Relaxed structures from a DFT study of an O vacancy near the interface of amorphous Al2O3 on amorphous InGa3Zn2O8

They can include metastable forms and reference structures, such as a clean host or a free molecule. Learned potentials proposed many of the starting structures, and made any amorphous part.

A periodic cell (Al104Ga60In20O315Zn40), relaxed in HSE06:
539
Lattice="11 11 0 -11 11 0 0 0 25.3497" pbc="T T T"
Ga -2.629 3.942 0.217
O -3.138 9.363 0.224
O 7.859 9.356 0.222
Ga -2.633 14.931 0.214
O 0.276 9.901 0.274
O 0.277 20.896 0.269
In 2.53 3.893 0.388
In 2.532 14.896 0.386
O -5.386 7.188 0.712
O 5.609 7.182 0.701
Zn -3.48 11.306 0.694
Zn 7.518 11.3 0.69
Zn -7.41 11.685 0.669
Zn 3.583 11.687 0.665
Ga -1.422 9.087 0.925
Ga -5.461 16.234 0.946
Ga 5.54 16.239 0.945
Ga -1.422 20.082 0.92
Ga 3.435 7.326 0.981
Ga 3.432 18.329 0.985
O -2.062 5.497 1.146
O 3.681 5.459 1.116
O -2.066 16.489 1.138
O 3.682 16.462 1.115
In -0.031 6.192 1.236
O 1.508 7.715 1.178
O -5.217 14.185 1.195
O 5.775 14.186 1.19
In -0.035 17.186 1.228
O 1.505 18.709 1.176
O -2.019 2.866 1.593
Zn -0.069 2.886 1.647
O -2.017 13.857 1.592
Zn -0.066 13.885 1.644
O 0.334 0.996 1.723
O -7.725 10.127 1.744
O 3.27 10.134 1.748
O 0.333 11.996 1.729
O -8.034 13.31 1.67
O 2.957 13.31 1.669
Zn -9.567 9.69 1.881
Zn 1.43 9.693 1.887
O -2.029 10.544 2.144
O 8.972 10.54 2.135
O -4.728 11.359 2.193
O 6.272 11.359 2.19
O -1.131 7.804 2.33
O 0.719 15.492 2.348
O -1.133 18.797 2.324
O 0.721 4.491 2.352
Ga -4.962 13.104 2.618
Ga 6.037 13.105 2.611
O -7.079 7.819 2.749
O 3.925 7.82 2.746
O -5.023 5.516 2.785
Zn -2.703 6.423 2.767
O -5.022 16.515 2.784
Zn -2.707 17.413 2.761
O -3.762 8.007 3.106
O 7.238 8.002 3.101
Ga -0.722 11.398 3.128
Ga 10.28 11.392 3.12
Zn -2.321 3.685 3.27
Ga -5.397 7.294 3.316
Ga 5.603 7.291 3.318
Zn -2.311 14.663 3.275
Ga -7.158 9.892 3.455
Ga 3.84 9.897 3.456
In -3.723 10.015 3.471
In 7.277 10.01 3.461
Ga -8.182 13.034 3.454
Ga 2.812 13.032 3.454
O 0.363 9.851 3.592
O 0.364 20.847 3.583
O 0.936 6.746 3.906
O -3.724 13.448 3.94
O -6.354 13.549 3.865
O 7.273 13.459 3.93
O 4.642 13.551 3.854
Zn -6.238 15.583 3.908
Zn 4.758 15.588 3.906
O 0.94 17.744 3.906
Ga -0.303 8.095 3.968
Ga -0.301 19.091 3.958
Ga 1.251 4.834 4.082
O -8.137 11.373 4.133
O 2.856 11.373 4.143
Ga 1.246 15.834 4.08
O -1.004 1.834 4.279
O -2.319 5.248 4.304
Zn 2.795 7.149 4.288
O -1.009 12.838 4.292
O -2.314 16.237 4.295
Zn 2.796 18.15 4.298
O -5.59 9.764 4.387
O 5.409 9.764 4.385
O 1.755 2.97 4.578
O 1.748 13.969 4.577
O 3.092 5.224 4.664
O 3.088 16.221 4.668
O 8.596 10.682 4.947
O -8.052 8.933 5.012
O 2.948 8.93 5.008
O -2.399 10.678 4.959
O -5.88 7.226 5.144
O 5.128 7.222 5.146
Zn 1.585 10.343 5.116
Zn -9.411 10.356 5.105
Ga -2.714 12.52 5.221
Ga 8.29 12.528 5.202
O -0.977 8.045 5.648
Ga -5.543 13.457 5.578
Ga 5.455 13.466 5.563
O -5.109 15.263 5.623
O 5.885 15.269 5.623
O -0.983 19.036 5.633
O 0.511 4.708 5.823
O 0.507 15.706 5.825
Zn -0.308 2.911 5.859
Zn -0.32 13.918 5.876
Ga -6.396 8.86 5.964
Ga 4.605 8.857 5.957
O -4.374 12.168 6.135
O 6.625 12.177 6.117
In -3.209 4.983 6.202
In -3.205 15.979 6.19
Zn 4.793 5.865 6.418
Zn 4.788 16.875 6.419
O -2.261 2.866 6.488
In 2.421 3.871 6.53
O -2.266 13.862 6.507
In 2.417 14.877 6.522
Zn -0.268 6.345 6.585
Zn -0.269 17.348 6.591
In -1.91 9.584 6.713
In 9.091 9.584 6.692
O 0.578 10.32 6.71
O 4.022 13.453 6.74
O 0.58 21.322 6.69
O -6.965 13.46 6.764
O -6.468 10.446 6.991
O 4.523 10.45 6.982
O -3.92 9.181 7.242
O 7.069 9.183 7.217
O 0.943 2.483 7.445
Ga -4.705 10.826 7.41
Ga 6.294 10.832 7.374
O -1.834 5.738 7.463
O 1.287 7.093 7.497
O 0.931 13.489 7.473
O -1.837 16.728 7.458
O 1.301 18.085 7.487
O 3.601 5.11 7.735
O -4.708 6.018 7.656
O 3.604 16.1 7.737
O -4.703 17.005 7.663
O -6.789 8.05 7.774
O 4.209 8.053 7.765
Ga 0.832 8.785 7.804
Zn -9.503 11.617 7.776
Zn 1.51 11.631 7.753
Ga 0.852 19.785 7.771
O -2.162 11.272 8.091
O 8.824 11.269 8.072
Ga 4.426 12.935 8.45
O -0.906 8.912 8.526
Ga -6.565 12.935 8.478
In -2.98 13.224 8.496
In 8.02 13.223 8.471
O -0.891 19.913 8.471
Zn 2.853 6.723 8.684
Ga -7.144 9.789 8.665
Ga 3.854 9.789 8.653
O -4.886 12.178 8.724
O 6.103 12.173 8.7
Zn 2.862 17.72 8.697
In -4.831 7.827 8.784
In 6.163 7.834 8.762
O -8.964 9.531 8.913
O 2.038 9.532 8.922
O -7.856 11.742 8.894
O 3.132 11.752 8.889
Ga 5.433 15.84 8.946
Ga -5.559 15.845 8.963
O -3.895 3.995 9.062
O -3.888 14.999 9.125
Ga 0.351 2.751 9.218
Zn -2.219 5.128 9.231
Zn -2.22 16.132 9.235
Ga 0.337 13.733 9.251
O -1.376 3.213 9.519
O -5.522 9.706 9.621
O 5.458 9.704 9.626
O -1.38 14.223 9.558
O 0.244 0.88 9.681
O 0.228 11.877 9.748
O -6.529 14.323 9.674
O 4.466 14.308 9.659
O 1.59 3.975 9.812
Ga -1.42 10.919 9.79
Ga 9.59 10.939 9.765
O 1.586 14.947 9.866
O -3.207 18.382 9.946
Ga -1.476 18.942 9.906
O -6.151 6.302 9.966
O 4.867 6.318 9.97
O -3.224 7.31 9.982
Ga -1.508 7.917 9.954
O -0.892 17.264 10.278
O -0.926 6.239 10.362
Zn -9.079 11.069 10.378
Zn 1.908 11.053 10.359
O 2.101 6.969 10.62
Zn -4.718 11.235 10.63
Zn 6.269 11.247 10.57
O -2.78 11.998 10.58
O 8.205 11.993 10.563
O 2.119 17.906 10.648
Ga 3.049 3.376 10.837
Ga 3.068 14.345 10.846
O -1.221 9.475 11.042
O -1.183 20.492 10.992
In 0.767 5.428 11.172
In 0.718 16.411 11.16
O -8.049 9.801 11.354
O 2.956 9.836 11.37
O -8.6 12.781 11.511
O 2.405 12.761 11.554
In -1.87 2.571 11.665
Zn -3.164 6.275 11.738
In -1.979 13.608 11.701
Zn -3.203 17.441 11.697
Ga 4.387 6.388 11.758
Ga 4.424 17.358 11.765
Ga 2.182 8.311 11.911
Ga 2.195 19.275 11.916
O -0.035 3.541 11.978
O 3.406 4.756 12.024
O -0.029 14.446 12.023
O -5.699 11.984 12.089
O 5.295 12.032 12.076
O -2.632 15.671 12.124
O 3.55 15.657 12.06
O -2.798 4.426 12.158
O -4.924 6.866 12.412
O 6.038 6.937 12.416
Zn 3.618 11.213 12.543
Zn -7.314 11.13 12.553
O -0.695 1.103 12.846
Ga 1.088 1.57 12.835
Ga 0.996 12.58 12.818
Ga -1.153 9.039 12.889
Ga -1.14 20.127 12.851
O 3.481 7.497 12.979
O -2.48 7.769 12.993
O 0.631 8.303 13.017
O -0.838 12.179 13.027
O 3.5 18.459 12.99
O -2.528 18.906 12.956
O 0.618 19.304 12.999
O 0.608 5.637 13.283
Ga -5.248 13.291 13.332
O 0.625 16.628 13.268
Ga 6.19 12.84 13.423
O -3.392 13.567 13.422
Ga -4.25 8.198 13.531
Ga 6.717 8.279 13.538
O -9.028 11.088 13.526
O 1.88 11.083 13.53
O 8.031 13.094 13.627
Al 0.05 4.046 13.692
O -4.357 9.984 13.712
O 6 14.65 13.698
Zn -6.862 15.021 13.695
Al 0.156 15.023 13.718
Al -3.174 4.066 13.848
O 6.559 10.065 13.796
Al -2.884 15.234 13.79
Zn 4.145 15.151 13.791
O 1.299 2.873 14.083
O 1.362 13.824 14.096
Al 0.729 7.028 14.287
Al 0.696 18.04 14.28
O 9.744 10.034 14.445
O -1.197 9.926 14.51
O -1.451 4.019 14.608
Ga 9.465 11.953 14.6
O -1.34 14.965 14.623
O -3.486 5.584 14.808
Al -7.246 7.503 14.837
Al 3.763 7.475 14.801
Ga -1.335 11.787 14.787
O -3.473 16.586 14.767
O 4.247 5.661 14.943
O 4.229 16.711 15.045
O -5.195 7.606 15.092
O 5.794 7.605 15.09
O -7.598 9.316 15.063
O 3.397 9.291 15.08
O -5.476 12.411 15.089
O 5.54 12.361 15.14
Al -8.961 10.488 15.153
Al 2.046 10.473 15.153
Al -4.495 10.915 15.165
O 2.132 6.764 15.261
Al 6.506 10.853 15.34
O 2.099 17.779 15.257
O -0.672 18.276 15.335
O -0.608 7.223 15.38
O 3.341 14.434 15.537
O 3.255 3.438 15.594
Al -5.094 5.799 15.65
Al -5.107 16.786 15.605
Al -2.199 6.465 15.739
O -2.896 11.451 15.823
Al -2.242 17.528 15.799
O -0.429 1.902 15.899
Al 1.501 2.533 15.861
Al 2.576 5.112 15.89
O 8.101 11.37 15.923
Al 1.577 13.519 15.873
Al 2.593 16.14 15.903
Al -0.954 8.909 16.028
O -0.334 12.867 16.009
Al -1.006 20.007 15.951
O 0.727 20.649 16.04
O 0.853 4.286 16.143
O -2.659 8.19 16.103
O 0.754 9.643 16.073
O 2.388 11.946 16.051
O -8.672 11.968 16.051
O 0.912 15.273 16.104
O -2.705 19.252 16.099
Al -6.212 13.689 16.151
Al 4.85 13.701 16.189
Al -1.098 3.572 16.407
O -5.178 9.849 16.417
Al -1.053 14.567 16.43
O -5.104 15.103 16.398
O 5.776 9.799 16.519
O 5.87 15.133 16.499
Al 6.622 8.218 16.739
Al -4.341 8.252 16.699
Al 4.114 9.346 16.715
Al -6.845 9.406 16.685
O -1.948 5.171 16.946
O -1.928 16.167 16.91
O -2.829 2.865 16.961
O 4.125 7.632 16.997
O -6.893 7.688 16.977
O -2.78 13.866 16.963
O -4.203 17.363 17.125
O -4.247 6.391 17.177
Al -3.594 15.393 17.33
Al -3.603 4.409 17.369
Al -2.945 12.206 17.452
Al 8.074 12.208 17.488
O 2.708 5.319 17.63
O -8.012 10.208 17.621
O 2.725 16.336 17.637
O 2.993 10.186 17.66
O 4.428 12.943 17.681
O -6.594 12.959 17.672
O 1.633 2.53 17.822
Al 1.256 9.615 17.796
O 1.685 13.537 17.812
Al 1.236 20.627 17.767
Al -8.219 12.033 17.924
Al 2.811 12.018 17.933
O -0.715 9.095 18.087
O -0.715 20.112 18.092
O -0.606 3.458 18.237
Al 1.253 4.346 18.233
Al 2.97 6.978 18.16
O 1.504 7.949 18.249
O -0.565 14.467 18.231
Al 2.981 18.013 18.153
O 1.506 18.967 18.238
O -4.36 11.615 18.314
O 6.646 11.601 18.334
Al 1.29 15.351 18.262
O -4.07 8.566 18.432
O -1.533 11.789 18.442
O 6.917 8.511 18.465
O 9.471 11.809 18.492
Al 0.044 12.79 18.512
Al 0.03 1.804 18.562
O 0.201 5.737 18.584
O -10.001 11.194 18.601
O 1.003 11.195 18.588
O 0.219 16.741 18.565
Al -3.661 6.859 18.91
Al -3.65 17.816 18.924
Al -0.142 18.439 18.943
Al -1.446 5.061 18.965
Al -0.153 7.427 18.962
Al -1.427 16.062 18.95
O -3.4 4.781 19.086
O -1.918 6.875 19.087
O -3.399 15.786 19.051
O -1.906 17.864 19.055
Al 5.256 12.543 19.224
Al -5.758 12.555 19.207
Al -1.44 10.239 19.328
Al 9.57 10.239 19.34
Al -4.52 10.074 19.381
Al 6.483 10.053 19.391
O -6.167 9.36 19.658
O 4.83 9.353 19.663
O -7.486 11.926 19.668
O 3.523 11.918 19.677
O 3.573 6.809 19.787
O 3.572 17.822 19.783
O 1.955 4.261 20.036
O 1.965 15.262 20.04
O 6.062 6.433 20.082
O -4.931 6.456 20.087
O -4.932 13.915 20.124
O 6.067 13.914 20.134
O 8.073 10.047 20.213
O -2.932 10.064 20.213
O 0.57 12.887 20.242
O 0.568 1.88 20.276
Al -9.918 11.138 20.486
Al 1.078 11.148 20.475
Al -4.767 15.697 20.52
Al 6.249 15.71 20.513
Al -5.989 7.839 20.647
Al 5.012 7.828 20.642
O -8.797 9.735 20.591
O 2.19 9.735 20.583
O -5.159 11.471 20.614
O 5.851 11.463 20.631
O -1.131 4.711 20.689
O 0.28 7.495 20.679
Al 3.867 10.447 20.682
Al -7.126 10.463 20.674
O -1.132 15.716 20.674
O 0.283 18.493 20.665
Al 3.025 5.485 20.791
O -0.466 10.318 20.762
Al 3.033 16.495 20.791
O -0.462 21.311 20.777
Al 1.402 3.052 21.218
Al 1.397 14.046 21.211
O 4.454 4.591 21.372
O 4.461 15.603 21.372
Al 0.144 5.822 21.533
Al 1.823 8.143 21.53
Al -4.326 12.826 21.475
Al 6.675 12.829 21.481
Al 0.142 16.828 21.523
Al 1.826 19.142 21.527
O -4.652 8.593 21.62
O 6.355 8.577 21.61
O 1.905 6.253 21.913
O -7.312 8.211 21.888
O 3.687 8.224 21.882
Al -3.292 9.575 21.883
Al 7.709 9.567 21.885
O 1.901 17.248 21.91
O -3.727 4.883 22.032
O 8.345 13.349 21.984
O -2.654 13.351 21.973
O -3.726 15.879 22.025
Al -2.044 4.219 22.149
Al -2.037 15.221 22.142
O -8.231 13.445 22.237
O 2.769 13.452 22.232
O -9.893 11.373 22.282
O 1.101 11.39 22.268
O 0.521 3.995 22.388
O 0.504 14.983 22.378
O -6.985 10.941 22.473
O 4.008 10.94 22.475
Al -0.28 10.171 22.583
Al -6.782 14.38 22.642
Al 4.221 14.386 22.638
Al -0.279 21.164 22.592
O -1.807 9.058 22.713
O -1.808 20.052 22.719
O -1.111 6.039 22.777
O -3.795 11.1 22.846
O -5.288 13.452 22.835
O 5.711 13.45 22.839
O -1.117 17.034 22.766
O 7.208 11.089 22.855
O 0.905 8.822 23.034
Al -8.426 11.824 23.033
Al 2.569 11.83 23.028
O 0.903 19.807 23.033
Al -4.346 5.775 23.439
O -5.913 6.404 23.431
O 5.085 6.403 23.412
Al -4.349 16.77 23.434
Al -1.666 7.477 23.544
Al -6.704 7.923 23.485
Al 4.293 7.921 23.479
Al -5.527 10.812 23.512
Al 5.47 10.812 23.511
Al -2.47 12.36 23.458
Al 8.527 12.35 23.463
Al -1.668 18.47 23.543
O -1.672 3.784 23.941
O -0.967 11.477 23.864
O 10.033 11.474 23.869
O -1.675 14.779 23.936
O -3.337 7.115 24.031
O -3.339 18.107 24.028
Al 0.093 3.981 24.057
O -5.538 9.155 24.145
O 5.462 9.151 24.138
Al 0.091 14.973 24.052
O -6.891 14.479 24.403
O 4.107 14.48 24.399
O 2.963 8.024 24.635
O 2.964 19.027 24.639
O -8.842 11.564 24.689
O 2.152 11.563 24.683
O -4.303 4.59 24.826
Al 1.128 8.393 24.778
Al -5.232 13.595 24.758
Al 5.766 13.592 24.758
O -4.309 15.583 24.82
Al 1.128 19.387 24.777
O -5.821 11.864 24.897
O 5.174 11.862 24.897
O -3.414 12.91 24.86
O 7.583 12.906 24.862
O 0.97 5.155 25.015
O -0.66 7.712 24.991
Al 6.651 8.188 25.047
O 0.969 16.15 25.007
O -0.661 18.704 24.988
O 0.566 2.603 25.058
Al -4.347 8.192 25.053
O 0.562 13.598 25.057
Al 0.444 0.756 25.208
Al 0.44 11.756 25.21
